Relaxed structures: In(101) on TaN-ended Ta2N(10−11) (ε-Fe2N structure)

The metal film is strained to fit the substrate, and the learned potential PET-MAD placed it. DFT then relaxed the substrate's upper half and the film's two nearest planes, with the rest of the film rigid.

The strained film alone (60 In atoms), relaxed in r2SCAN+rVV10:
60
Lattice="-9.1474 -4.9132 0 10.5718 -9.8264 0 0 0 30.6719" pbc="T T F"
In -0.993 -11.681 16.721
In 5.275 -5.428 16.834
In 1.413 -13.65 16.857
In 2.08 -6.625 16.943
In 2.048 -3.672 16.885
In -0.29 -1.805 16.917
In 2.855 -10.988 16.971
In 7.362 -9.637 17.013
In 0.417 -9.074 16.968
In 4.545 -8.462 17.011
In -2.304 -7.72 17.01
In -3.17 -2.834 16.968
In -5.021 -6.491 17.132
In -0.996 -4.961 17.056
In -5.976 -3.645 17.132
In -0.704 -11.902 19.723
In 5.035 -11.812 19.694
In 3.174 -3.786 19.724
In 1.98 -13.484 19.795
In 8.328 -10.411 19.767
In -3.354 -10.297 19.785
In 2.196 -10.173 19.778
In 5.611 -8.726 19.823
In -0.56 -8.517 19.778
In 2.877 -7.116 19.777
In -3.258 -6.875 19.766
In 0.196 -5.398 19.772
In -5.946 -5.24 19.822
In -2.662 -3.781 19.809
In 0.499 -2.133 19.801
In 1.313 -11.798 22.344
In -1.411 -10.161 22.344
In 4.363 -10.161 22.344
In -4.135 -8.523 22.344
In 1.638 -8.523 22.344
In 7.412 -8.523 22.344
In -6.859 -6.885 22.344
In -1.086 -6.885 22.344
In 4.688 -6.885 22.344
In -3.81 -5.247 22.344
In 1.963 -5.247 22.344
In -6.534 -3.61 22.344
In -0.761 -3.61 22.344
In -3.485 -1.972 22.344
In -0.436 -0.334 22.344
In 0.298 -13.277 25.043
In 3.347 -11.639 25.043
In 0.623 -10.001 25.043
In 6.396 -10.001 25.043
In -2.101 -8.364 25.043
In 3.672 -8.364 25.043
In -4.825 -6.726 25.043
In 0.948 -6.726 25.043
In 6.721 -6.726 25.043
In -7.55 -5.088 25.043
In -1.776 -5.088 25.043
In 3.997 -5.088 25.043
In -4.5 -3.451 25.043
In 1.273 -3.451 25.043
In -1.451 -1.813 25.043

The substrate's slab alone (36 N and 72 Ta atoms), relaxed in r2SCAN+rVV10:
108
Lattice="-9.1474 -4.9132 0 10.5718 -9.8264 0 0 0 30.6719" pbc="T T F"
Ta 1.216 -13.109 5.5
Ta -4.07 -8.196 5.5
Ta 3.146 -8.196 5.5
Ta -2.14 -3.283 5.5
Ta 0.526 -7.703 5.999
Ta 7.742 -7.703 5.999
Ta -4.76 -2.789 5.999
Ta 2.456 -2.789 5.999
Ta 3.503 -10.792 6.497
Ta -1.783 -5.879 6.497
Ta 5.434 -5.879 6.497
Ta 0.148 -0.966 6.497
N -1.655 -10.675 6.634
N 5.561 -10.675 6.634
N -6.941 -5.761 6.634
N 0.276 -5.761 6.634
Ta 0.439 -10.612 6.986
Ta 7.656 -10.612 6.986
Ta -4.847 -5.699 6.986
Ta 2.37 -5.699 6.986
N 1.936 -12.081 7.172
N -3.35 -7.167 7.172
N 3.867 -7.167 7.172
N -1.419 -2.254 7.172
Ta 3.388 -13.643 7.468
Ta -1.898 -8.73 7.468
Ta 5.319 -8.73 7.468
Ta 0.033 -3.817 7.468
N 0.245 -8.614 7.834
N 7.462 -8.614 7.834
N -5.041 -3.701 7.834
N 2.176 -3.701 7.834
Ta 0.462 -13.416 8.128
Ta -4.824 -8.503 8.128
Ta 2.393 -8.503 8.128
Ta -2.893 -3.59 8.128
Ta -1.878 -11.567 8.697
Ta 5.338 -11.567 8.697
Ta -7.164 -6.654 8.697
Ta 0.053 -6.654 8.697
Ta 2.388 -11.347 9.16
Ta -2.898 -6.433 9.16
Ta 4.319 -6.433 9.16
Ta -0.967 -1.52 9.16
Ta 0.046 -9.472 9.782
Ta 7.263 -9.472 9.782
Ta -5.24 -4.559 9.782
Ta 1.977 -4.559 9.782
N 2.184 -9.366 10.05
N 9.401 -9.366 10.05
N -3.102 -4.453 10.05
N 4.115 -4.453 10.05
Ta 2.405 -14.17 10.294
Ta -2.881 -9.257 10.294
Ta 4.336 -9.257 10.294
Ta -0.95 -4.344 10.294
N -1.411 -10.788 10.627
N 5.806 -10.788 10.627
N -6.697 -5.875 10.627
N 0.52 -5.875 10.627
Ta 0.039 -12.321 10.945
Ta -5.247 -7.408 10.945
Ta 1.97 -7.408 10.945
Ta -3.316 -2.494 10.945
N 2.168 -12.243 11.16
N -3.118 -7.33 11.16
N 4.099 -7.33 11.16
N -1.187 -2.416 11.16
Ta 4.302 -12.097 11.401
Ta -0.983 -7.183 11.401
Ta 6.233 -7.183 11.401
Ta 0.947 -2.27 11.401
Ta 2.02 -10.283 11.96
Ta 9.237 -10.283 11.96
Ta -3.266 -5.37 11.96
Ta 3.951 -5.37 11.96
Ta -1.091 -9.997 12.6
Ta 6.125 -9.997 12.6
Ta -6.377 -5.084 12.6
Ta 0.839 -5.084 12.6
Ta 1.96 -13.09 13.153
Ta -3.325 -8.177 13.153
Ta 3.891 -8.177 13.153
Ta -1.395 -3.264 13.153
N 4.094 -12.978 13.431
N -1.192 -8.065 13.431
N 6.025 -8.065 13.431
N 0.739 -3.151 13.431
Ta 0.944 -8.062 13.544
Ta 8.16 -8.062 13.544
Ta -4.343 -3.149 13.544
Ta 2.874 -3.149 13.544
N 2.496 -9.532 14.004
N 9.713 -9.532 14.004
N -2.79 -4.619 14.004
N 4.427 -4.619 14.004
Ta 3.989 -11.053 14.088
Ta -1.297 -6.14 14.088
Ta 5.92 -6.14 14.088
Ta 0.634 -1.227 14.088
Ta 0.867 -10.839 14.406
Ta 8.084 -10.839 14.406
Ta -4.419 -5.926 14.406
Ta 2.798 -5.926 14.406
N -1.176 -11.156 14.549
N 6.04 -11.156 14.549
N -6.462 -6.243 14.549
N 0.755 -6.243 14.549

The strained film alone (60 In atoms), relaxed in r2SCAN+rVV10:
60
Lattice="-9.1474 -4.9132 0 10.5718 -9.8264 0 0 0 30.6719" pbc="T T F"
In 0.628 -12.583 17.01
In -2.096 -10.945 17.01
In 3.677 -10.945 17.01
In 0.953 -9.308 17.01
In 6.727 -9.308 17.01
In -1.771 -7.67 17.01
In 4.002 -7.67 17.01
In -4.495 -6.032 17.01
In 1.278 -6.032 17.01
In -7.219 -4.394 17.01
In -1.446 -4.395 17.01
In 4.327 -4.395 17.01
In -4.17 -2.757 17.01
In 1.603 -2.757 17.01
In -1.121 -1.119 17.01
In 2.671 -12.518 19.648
In -0.053 -10.881 19.648
In 5.72 -10.881 19.648
In -2.777 -9.243 19.648
In 2.996 -9.243 19.648
In 8.77 -9.243 19.648
In -5.501 -7.605 19.648
In 0.272 -7.605 19.648
In 6.045 -7.605 19.648
In -2.452 -5.967 19.648
In 3.321 -5.967 19.648
In -5.176 -4.33 19.648
In 0.597 -4.33 19.648
In -2.127 -2.692 19.648
In 0.922 -1.054 19.648
In 1.575 -14.06 22.198
In 4.624 -12.422 22.198
In 1.9 -10.785 22.198
In 7.673 -10.785 22.198
In -0.824 -9.147 22.198
In 4.949 -9.147 22.198
In -3.548 -7.509 22.198
In 2.225 -7.509 22.198
In 7.998 -7.509 22.198
In -6.273 -5.871 22.198
In -0.499 -5.871 22.198
In 5.274 -5.871 22.198
In -3.223 -4.234 22.198
In 2.55 -4.234 22.198
In -0.174 -2.596 22.198
In 0.885 -12.263 24.898
In -1.84 -10.626 24.898
In 3.934 -10.626 24.898
In -4.564 -8.988 24.898
In 1.21 -8.988 24.898
In 6.983 -8.988 24.898
In -1.515 -7.35 24.898
In 4.259 -7.35 24.898
In -4.239 -5.712 24.898
In 1.535 -5.712 24.898
In -6.963 -4.075 24.898
In -1.19 -4.075 24.898
In -3.914 -2.437 24.898
In 1.859 -2.437 24.898
In -0.865 -0.799 24.898
